Relaxed surfaces of BaSr3 (Pm-3m)

Miller indices refer to the conventional cell with roughly a = 6.2 Å. A slab's termination, or an adsorbate's site, needn't be the most stable one. Unless it was free, the lattice is the bulk crystal's, which may come from another functional.

A (111) slab (3 Ba and 9 Sr atoms, net moment 0.9 μB), relaxed in r2SCAN:
12
Lattice="8.8012 0 0 4.4006 7.6221 0 0 0 22.9862" pbc="T T F"
Ba 0 0 7.993
Sr 4.401 0.042 7.965
Sr 2.236 3.79 7.965
Sr 6.565 3.79 7.965
Sr 2.2 1.27 11.493
Sr 6.601 1.27 11.493
Sr 4.401 5.081 11.493
Ba 8.801 5.081 11.493
Ba 4.401 2.541 14.994
Sr 8.801 2.499 15.021
Sr 6.565 6.373 15.021
Sr 11.038 6.373 15.021

A (100) slab (2 Ba and 6 Sr atoms, net moment 1.1 μB), relaxed in r2SCAN with the first 4 atoms held:
8
Lattice="6.2234 0 0 0 6.2234 0 0 0 25.1351" pbc="T T F"
Sr 3.112 0 11.012
Sr 0 3.112 11.012
Ba 0 0 14.123
Sr 3.112 3.112 14.123
Ba 0 0 7.87
Sr 3.112 3.112 8.128
Sr 3.112 0 17.131
Sr 0 3.112 17.131

A (221) slab (10 Ba and 30 Sr atoms, net moment 5 μB), relaxed in r2SCAN:
40
Lattice="8.8012 0 0 0 26.4037 0 0 0 26.1724" pbc="T T F"
Sr 2.192 1.832 7.757
Sr 6.609 1.832 7.757
Sr 0 24.829 9.174
Ba 4.401 24.807 9.167
Ba 0 12.659 9.499
Sr 4.401 12.711 9.616
Sr 2.195 8.735 9.66
Sr 6.606 8.735 9.66
Sr 0 4.707 10.135
Ba 4.401 4.714 10.177
Sr 2.229 21.02 10.276
Sr 6.573 21.02 10.276
Ba 0 17.167 11.035
Sr 4.401 17.198 11.158
Sr 2.205 1.22 11.908
Sr 6.596 1.22 11.908
Sr 2.19 14.069 12.937
Sr 6.611 14.069 12.937
Sr 0 10.268 13.086
Ba 4.401 10.268 13.086
Ba 0 23.47 13.086
Sr 4.401 23.47 13.086
Sr 2.19 6.467 13.236
Sr 6.611 6.467 13.236
Sr 2.205 19.316 14.265
Sr 6.596 19.316 14.265
Sr 4.401 3.338 15.014
Ba 0 3.369 15.137
Sr 2.229 25.92 15.896
Sr 6.573 25.92 15.896
Sr 0 15.83 16.037
Ba 4.401 15.822 15.996
Sr 2.195 11.801 16.512
Sr 6.606 11.801 16.512
Sr 4.401 7.825 16.557
Ba 0 7.878 16.674
Sr 0 22.111 16.998
Ba 4.401 22.133 17.005
Sr 2.192 18.705 18.415
Sr 6.609 18.705 18.415

A (221) slab (5 Ba and 15 Sr atoms, net moment 0.4 μB), relaxed in r2SCAN with the first 8 atoms held:
20
Lattice="8.8012 0 0 4.4006 13.2019 0 0 0 25.1351" pbc="T T F"
Ba 4.401 4.401 11.012
Sr 8.801 4.401 11.012
Sr 2.2 0.733 12.049
Sr 6.601 0.733 12.049
Ba 4.401 10.268 13.086
Sr 8.801 10.268 13.086
Sr 2.2 6.601 14.123
Sr 6.601 6.601 14.123
Sr 2.184 2.319 8.055
Sr 6.617 2.319 8.055
Ba 8.801 11.793 8.97
Sr 4.401 11.854 9.005
Sr 6.609 8.036 9.977
Sr 10.993 8.036 9.977
Sr 4.401 2.973 15.122
Ba 8.801 3.025 15.197
Sr 6.633 12.426 16.126
Sr 10.97 12.426 16.126
Sr 4.401 8.824 17.034
Ba 8.801 8.703 17.123

A (211) slab (8 Ba and 24 Sr atoms, net moment 2.4 μB), relaxed in r2SCAN:
32
Lattice="8.8012 0 0 0 21.5586 0 0 0 25.9628" pbc="T T F"
Sr 2.182 21.476 8.049
Sr 6.619 21.476 8.049
Ba 0 3.549 9.115
Sr 4.401 3.564 9.233
Ba 0 14.2 9.344
Sr 4.401 14.551 9.419
Sr 2.191 7.197 10.43
Sr 6.61 7.197 10.43
Sr 2.172 17.943 10.484
Sr 6.629 17.943 10.484
Ba 4.401 21.521 11.646
Ba 4.401 10.871 11.709
Sr 0 21.552 11.662
Sr 0 10.73 11.995
Sr 2.22 3.561 12.908
Sr 6.581 3.561 12.908
Sr 2.18 14.404 13.055
Sr 6.621 14.404 13.055
Sr 4.401 7.235 13.968
Ba 0 7.094 14.254
Ba 0 18.003 14.317
Sr 4.401 17.972 14.301
Sr 2.228 0.023 15.479
Sr 6.573 0.023 15.479
Sr 2.209 10.768 15.533
Sr 6.592 10.768 15.533
Sr 0 3.414 16.544
Ba 4.401 3.766 16.619
Sr 0 14.401 16.729
Ba 4.401 14.417 16.848
Sr 2.218 18.048 17.914
Sr 6.583 18.048 17.914

A (211) slab (4 Ba and 12 Sr atoms, net moment 1.1 μB), relaxed in r2SCAN with the first 8 atoms held:
16
Lattice="8.8012 0 0 0 10.7793 0 0 0 24.6925" pbc="T T F"
Sr 2.2 7.186 10.441
Sr 6.601 7.186 10.441
Sr 0 0 11.711
Ba 4.401 0 11.711
Sr 2.2 3.593 12.981
Sr 6.601 3.593 12.981
Ba 0 7.186 14.252
Sr 4.401 7.186 14.252
Sr 2.222 10.727 8.046
Sr 6.579 10.727 8.046
Ba 0 3.504 9.171
Sr 4.401 3.514 9.202
Sr 2.222 0.089 15.422
Sr 6.579 0.089 15.422
Sr 0 3.547 16.591
Ba 4.401 3.665 16.706

A (110) slab (6 Ba and 18 Sr atoms, net moment 3.5 μB), relaxed in r2SCAN:
24
Lattice="8.8012 0 0 0 12.4468 0 0 0 29.0019" pbc="T T F"
Sr 2.24 9.335 8.141
Sr 6.561 9.335 8.141
Ba 0 0.219 10.034
Ba 0 6.005 10.034
Sr 4.401 0.094 10.102
Sr 4.401 6.13 10.102
Sr 2.18 9.335 12.174
Sr 6.621 9.335 12.174
Sr 2.202 3.112 12.473
Sr 6.599 3.112 12.473
Sr 0 0 14.501
Ba 4.401 0 14.501
Sr 0 6.223 14.501
Ba 4.401 6.223 14.501
Sr 2.202 9.335 16.529
Sr 6.599 9.335 16.529
Sr 2.18 3.112 16.828
Sr 6.621 3.112 16.828
Sr 4.401 6.317 18.9
Sr 4.401 12.353 18.9
Ba 0 6.442 18.968
Ba 0 12.228 18.968
Sr 2.24 3.112 20.861
Sr 6.561 3.112 20.861

A (311) slab (6 Ba and 18 Sr atoms, net moment 1.6 μB), relaxed in r2SCAN with the first 12 atoms held:
24
Lattice="8.8012 0 0 4.4006 14.5952 0 0 0 27.0586" pbc="T T F"
Ba 4.401 6.634 11.653
Sr 8.801 6.634 11.653
Sr 6.601 13.932 11.653
Sr 11.002 13.932 11.653
Sr 4.401 2.654 13.529
Ba 8.801 2.654 13.529
Sr 6.601 9.951 13.529
Sr 11.002 9.951 13.529
Sr 2.2 5.971 15.406
Sr 6.601 5.971 15.406
Sr 4.401 13.268 15.406
Ba 8.801 13.268 15.406
Ba 4.401 14.546 8.063
Sr 4.401 0.109 8.229
Sr 2.181 3.338 9.822
Sr 6.62 3.338 9.822
Ba 8.801 10.648 9.779
Sr 4.401 10.741 9.996
Sr 2.199 1.939 17.129
Sr 6.602 1.939 17.129
Sr 8.801 9.324 17.24
Ba 4.401 9.268 17.329
Sr 6.58 12.67 18.934
Sr 11.023 12.67 18.934

A (110) slab (6 Ba and 18 Sr atoms, net moment 7.5 μB), relaxed in r2SCAN:
24
Lattice="8.8012 0 0 0 12.4468 0 0 0 29.0019" pbc="T T F"
Ba 0 0 8.021
Sr 4.401 0 8.109
Sr 2.168 3.225 10.121
Sr 6.633 3.225 10.121
Sr 2.168 9.222 10.121
Sr 6.633 9.222 10.121
Sr 0 0 12.163
Ba 4.401 0 12.165
Sr 0 6.223 12.417
Ba 4.401 6.223 12.467
Sr 2.2 3.112 14.501
Sr 6.601 3.112 14.501
Sr 2.2 9.335 14.501
Sr 6.601 9.335 14.501
Ba 0 0 16.535
Sr 4.401 0 16.585
Ba 0 6.223 16.837
Sr 4.401 6.223 16.839
Sr 2.232 2.998 18.881
Sr 6.569 2.998 18.881
Sr 2.232 9.449 18.881
Sr 6.569 9.449 18.881
Sr 0 6.223 20.893
Ba 4.401 6.223 20.981

A (311) slab (6 Ba and 18 Sr atoms, net moment 0.8 μB), relaxed in r2SCAN:
24
Lattice="8.8012 0 0 4.4006 14.5952 0 0 0 25.1822" pbc="T T F"
Ba 4.401 14.492 7.944
Sr 4.401 0.151 8.094
Sr 2.19 7.248 8.075
Sr 6.611 7.248 8.075
Sr 2.171 3.336 9.794
Sr 6.63 3.336 9.794
Ba 8.801 10.684 9.788
Sr 4.401 10.58 9.928
Ba 4.401 6.621 11.61
Sr 8.801 6.65 11.628
Sr 6.589 13.985 11.608
Sr 11.014 13.985 11.608
Sr 4.401 2.638 13.554
Ba 8.801 2.667 13.572
Sr 6.589 9.898 13.574
Sr 11.014 9.898 13.574
Sr 4.401 13.303 15.254
Sr 2.23 5.951 15.388
Sr 6.572 5.951 15.388
Ba 8.801 13.199 15.394
Sr 2.21 2.04 17.108
Sr 6.591 2.04 17.108
Sr 8.801 9.137 17.088
Ba 4.401 9.391 17.238

A (110) slab (3 Ba and 9 Sr atoms, net moment 1.5 μB), relaxed in r2SCAN with the first 4 atoms held:
12
Lattice="6.2234 0 0 0 8.8012 0 0 0 26.8016" pbc="T T F"
Sr 0 0 12.301
Ba 0 4.401 12.301
Sr 3.112 2.2 14.501
Sr 3.112 6.601 14.501
Ba 0 0 7.896
Sr 0 4.401 8.053
Sr 3.112 2.179 10.14
Sr 3.112 6.622 10.14
Ba 0 0 16.684
Sr 0 4.401 16.712
Sr 3.112 2.224 18.77
Sr 3.112 6.577 18.77
